Relaxed surfaces of V2O5 (P4)

Miller indices refer to the conventional cell with roughly a = 6.3 Å, c = 4.2 Å. A slab's termination, or an adsorbate's site, needn't be the most stable one. Unless it was free, the lattice is the bulk crystal's, which may come from another functional.

A (001) slab (30 O and 12 V atoms), relaxed in r2SCAN+rVV10 with the first 14 atoms held:
42
Lattice="6.3813 0 0 0 6.3813 0 0 0 26.822" pbc="T T F"
O 1.813 0.26 11.457
O 6.121 1.813 11.457
O 0.26 4.568 11.457
O 4.568 6.121 11.457
V 0 0 11.858
V 3.191 0 12.432
V 0 3.191 12.432
O 0 0 13.44
O 3.453 1.38 13.398
O 1.38 2.928 13.398
O 5.001 3.453 13.398
O 2.928 5.001 13.398
V 3.191 3.191 13.779
O 3.191 3.191 15.365
O 1.806 0.205 7.155
O 6.176 1.806 7.155
O 0.205 4.576 7.155
O 4.576 6.176 7.155
V 0 0 7.623
V 3.191 0 8.141
V 0 3.191 8.141
O 3.405 1.398 9.088
O 1.398 2.977 9.088
O 4.984 3.405 9.088
O 2.977 4.984 9.088
O 0 0 9.197
V 3.191 3.191 9.568
O 3.191 3.191 11.141
O 1.816 0.213 15.716
O 6.168 1.816 15.716
O 0.213 4.565 15.716
O 4.565 6.168 15.716
V 0 0 16.148
V 3.191 0 16.717
V 0 3.191 16.717
O 0 0 17.713
O 3.399 1.373 17.692
O 1.373 2.982 17.692
O 5.008 3.399 17.692
O 2.982 5.008 17.692
V 3.191 3.191 18.122
O 3.191 3.191 19.675

A (100) slab (40 O and 16 V atoms), relaxed in r2SCAN+rVV10:
56
Lattice="6.3813 0 0 0 8.3535 0 0 0 27.3226" pbc="T T F"
O 1.23 1.095 6.621
O 4.739 4.265 7.199
O 2.558 2.963 8.085
V 1.298 1.331 8.164
V 3.767 4.079 8.415
O 0.101 2.482 8.741
O 0.484 8.137 8.841
O 3.119 5.636 9.057
O 2.787 0.872 9.294
O 0.041 5.694 9.903
O 4.469 3.203 9.964
V 0.077 7.24 10.284
V 3.087 2.102 10.422
O 4.618 7.56 10.366
V 3.285 6.517 10.536
V 6.312 2.703 10.565
O 1.712 3.09 10.736
O 1.893 7.37 10.903
O 6.252 1.17 10.952
O 3.573 5.409 11.819
O 3.479 1.384 11.85
O 5.96 3.373 12.265
O 6.225 7.26 12.304
O 1.391 1.406 13.311
O 1.438 5.422 13.448
V 6.308 2.277 13.604
V 3.246 5.106 13.603
O 3.102 7.701 13.625
V 3.135 0.93 13.72
O 3.279 3.524 13.698
V 0.074 6.454 13.718
O 4.943 1.245 13.875
O 4.99 5.583 14.012
O 0.157 3.084 15.018
O 0.421 7.55 15.058
O 2.808 1.233 15.503
O 2.902 5.561 15.472
O 4.489 3.193 16.419
O 0.13 5.347 16.37
O 4.669 7.267 16.587
V 3.096 2.34 16.786
V 0.069 6.88 16.757
V 3.294 6.278 16.9
V 6.305 3.064 17.038
O 1.764 3.383 16.957
O 6.341 1.517 17.419
O 1.912 7.38 17.358
O 3.594 5.048 18.029
O 3.262 1.459 18.266
O 5.897 3.96 18.482
O 6.28 6.659 18.581
V 2.614 8.255 18.907
V 5.084 5.508 19.159
O 3.824 7.14 19.238
O 1.642 0.088 20.124
O 5.151 5.272 20.701

A (101) slab (40 O and 16 V atoms), relaxed in r2SCAN+rVV10 with the first 27 atoms held:
56
Lattice="6.3813 0 0 0 7.6267 0 0 0 29.9261" pbc="T T F"
O 2.928 2.799 12.162
V 0 0.756 12.346
O 6.121 6.696 12.284
O 5.001 1.504 13.01
O 1.813 5.396 13.134
O 1.38 1.065 13.297
O 4.568 4.961 13.419
V 3.191 1.493 13.472
V 0 5.398 13.612
V 3.191 5.713 14.093
O 3.453 7.397 14.145
O 0.26 3.662 14.269
O 3.191 2.362 14.799
O 0 6.264 14.936
O 2.928 5.087 15.657
O 6.121 1.356 15.778
V 0 3.043 15.84
O 5.001 3.791 16.504
O 1.813 0.057 16.629
O 1.38 3.353 16.792
O 4.568 7.248 16.914
V 3.191 3.781 16.967
V 0 0.059 17.107
V 3.191 0.374 17.588
O 3.453 2.057 17.639
O 0.26 5.949 17.764
O 3.191 4.649 18.294
O 0.016 6.405 7.066
V 6.371 6.199 8.617
O 6.266 4.487 8.898
O 1.639 6.746 9.195
O 4.771 6.902 9.154
O 1.831 3.049 9.65
O 4.583 2.78 9.881
V 3.221 6.727 9.997
V 0.011 3.173 10.19
V 3.177 3.398 10.615
O 0.207 1.408 10.749
O 3.349 5.135 10.727
O 3.18 0.173 11.18
O 0.029 3.995 11.533
O 6.379 0.92 18.422
O 2.978 7.397 19.131
O 6.308 3.652 19.321
V 0.012 5.384 19.363
O 4.977 6.02 20.005
O 1.316 5.865 20.317
V 3.168 6.017 20.528
V 6.352 2.643 20.823
O 4.764 1.836 20.889
O 1.599 1.912 20.87
O 3.255 4.27 21.008
V 3.194 2.572 21.456
O 3.243 6.862 21.835
O 6.33 3.708 21.976
O 3.178 2.487 23.016

A (201) slab (50 O and 20 V atoms), relaxed in r2SCAN+rVV10 with the first 26 atoms held:
70
Lattice="6.3813 0 0 0 10.512 0 0 0 28.1693" pbc="T T F"
O 5.001 3.96 11.88
O 6.121 1.422 12.005
O 0 9.09 12.114
O 1.38 3.642 12.297
V 3.191 4.104 12.32
O 0.26 6.414 12.351
O 1.813 0.479 13.239
O 2.928 8.219 13.186
O 3.191 5.364 13.283
O 3.453 2.702 13.527
O 4.568 0.163 13.653
V 0 0.64 13.689
V 3.191 1.097 14.038
V 0 6.353 14.038
O 5.001 7.279 14.416
O 6.121 4.741 14.54
O 0 1.897 14.649
O 1.38 6.961 14.833
V 3.191 7.423 14.855
O 0.26 9.733 14.886
O 2.928 1.026 15.721
O 1.813 3.799 15.774
O 3.191 8.683 15.818
O 3.453 6.021 16.063
O 4.568 3.482 16.188
V 0 3.959 16.224
O 0.037 9.865 7.132
O 1.601 4.585 8.026
O 4.761 4.444 8.186
O 3.273 6.641 8.618
V 6.375 10.171 8.668
V 0.029 4.551 8.84
V 3.172 5.092 8.85
O 4.785 0.526 8.934
O 1.637 0.367 9.068
O 6.234 8.652 9.486
V 3.237 0.637 9.798
O 0.195 3.07 9.82
O 0.019 5.803 9.819
O 3.198 2.048 10.543
O 3.017 4.79 10.551
O 1.841 7.654 10.741
O 4.567 7.383 11.099
V 6.38 7.836 11.144
O 3.412 9.942 11.053
V 3.189 8.271 11.53
V 6.369 3.028 11.55
V 3.197 4.411 16.541
V 6.378 9.699 16.576
O 4.978 0.044 16.96
O 6.368 5.266 17.116
O 6.223 8.06 17.09
O 1.336 10.377 17.331
V 3.178 0.13 17.455
O 0.194 2.678 17.517
O 2.954 4.454 18.235
O 3.215 1.37 18.427
O 3.303 9.156 18.477
V 6.334 7.477 18.799
O 1.618 6.855 19.02
O 4.739 6.736 19.109
V 0.028 2.435 19.266
V 3.197 7.659 19.413
O 6.283 0.899 19.528
O 6.31 8.781 19.663
V 3.164 3.713 19.847
O 4.865 3.139 19.858
O 1.564 2.946 20.054
O 3.149 4.911 20.859
O 3.163 8.06 20.922
